Relaxed structures: C2/c Ta2O5(100) on P42/mnm MgF2(110)

3 cells of Ta2O5(100) on 4 of MgF2(110), with [011] along [1-11]; the film is strained by +0.7% and −2.5% in the plane and +0.7% along its normal. The learned potential PET-MAD placed the film on the substrate, for up to three pairs of terminations. DFT then relaxed up to 6 Å on each side of the interface, with the rest of the substrate held and the rest of the film rigid, and the same atoms of each slab alone.

The strained slab of C2/c Ta2O5(100) alone (90 O and 36 Ta atoms), relaxed in r2SCAN+rVV10:
126
Lattice="3.0267 6.4861 0 -9.08 6.4861 0 0 0 32" pbc="T T F"
O -5.428 5.029 7.077
O -0.383 7.192 7.077
O -7.445 9.353 7.076
O -0.75 1.446 7.222
O -2.768 5.769 7.221
O -4.785 10.093 7.221
Ta -2.398 2.094 7.984
O -1.45 3.756 7.973
Ta -0.978 5.605 7.973
Ta -4.415 6.418 7.983
Ta -8.041 7.767 7.973
O -3.467 8.08 7.973
Ta -2.996 9.929 7.973
Ta -6.433 10.742 7.982
O -5.485 12.404 7.971
O -4.129 2.988 8.078
O 0.916 5.15 8.075
O -6.146 7.311 8.077
O 0.681 1.797 9.76
O -4.283 5.84 9.775
O -1.336 6.121 9.76
O 0.762 8.002 9.775
O -6.301 10.165 9.774
O -3.354 10.445 9.76
O -2.391 3.885 11.091
O 0.365 4.429 11.115
O 2.654 6.047 11.091
O -6.697 6.591 11.115
O -4.409 8.209 11.091
O -1.652 8.753 11.115
Ta -1.355 5.357 11.493
Ta -4.907 6.38 11.5
Ta -8.418 7.519 11.494
Ta 0.137 8.543 11.5
Ta -3.373 9.681 11.494
Ta -6.925 10.704 11.5
O -0.874 1.992 12.319
O -5.115 4.6 12.342
O -2.892 6.316 12.318
O -0.07 6.762 12.342
O -7.133 8.924 12.342
O -4.91 10.64 12.318
O -3.147 2.844 13.441
O -0.918 4.563 13.418
O 1.898 5.006 13.441
O -7.98 6.725 13.418
O -5.165 7.168 13.441
O -2.935 8.887 13.418
Ta -1.117 2.769 14.247
Ta -3.134 7.093 14.247
Ta -5.152 11.417 14.247
Ta -4.678 3.793 14.273
Ta 0.366 5.955 14.273
Ta -6.696 8.117 14.273
O 0.665 2.586 14.641
O -6.398 4.748 14.641
O -1.353 6.91 14.641
O -3.638 5.274 14.664
O 1.406 7.436 14.664
O -5.656 9.598 14.664
O -1.741 3.312 15.99
O 0.308 5.224 16.015
O -6.754 7.386 16.015
O -3.759 7.636 15.99
O -1.709 9.548 16.015
O -5.777 11.96 15.99
O -4.871 5.427 17.339
O 0.174 7.589 17.339
O -6.888 9.751 17.339
O -0.087 1.625 17.362
O -2.105 5.949 17.362
O -4.123 10.273 17.362
Ta -1.805 2.579 17.73
Ta -3.823 6.903 17.73
Ta -5.84 11.227 17.73
Ta -0.324 5.768 17.755
Ta -7.386 7.93 17.755
Ta -2.342 10.092 17.755
O -3.337 3.531 18.563
O -0.521 3.975 18.584
O 1.708 5.693 18.563
O -7.583 6.137 18.584
O -5.354 7.855 18.563
O -2.539 8.299 18.584
O -1.359 1.779 19.662
O -5.606 4.384 19.686
O -3.377 6.103 19.662
O -0.562 6.546 19.686
O -7.624 8.708 19.686
O -5.395 10.427 19.662
Ta -0.069 3.188 20.509
Ta -3.577 4.323 20.501
Ta -7.131 5.35 20.509
Ta 1.468 6.485 20.501
Ta -2.087 7.512 20.509
Ta -5.595 8.647 20.501
O -1.795 4.115 20.894
O 0.961 4.656 20.919
O -6.101 6.818 20.919
O -3.813 8.44 20.894
O -1.056 8.98 20.919
O -5.83 12.763 20.894
O -0.107 2.427 22.242
O -4.214 4.85 22.226
O -2.125 6.751 22.242
O 0.83 7.012 22.226
O -6.232 9.174 22.226
O -4.142 11.075 22.242
O -2.366 3.386 23.949
O -4.384 7.71 23.949
O -6.402 12.034 23.949
Ta -0.45 2.938 24.033
Ta -4.076 4.278 24.019
Ta 0.969 6.44 24.019
Ta -2.468 7.262 24.033
Ta -6.094 8.602 24.019
Ta -4.486 11.586 24.033
O -0.008 4.786 24.064
O -7.07 6.948 24.064
O -2.025 9.11 24.064
O -5.744 4.922 24.785
O -0.699 7.084 24.785
O -7.761 9.246 24.785
O -1.078 1.355 24.929
O -3.096 5.679 24.929
O -5.114 10.003 24.929
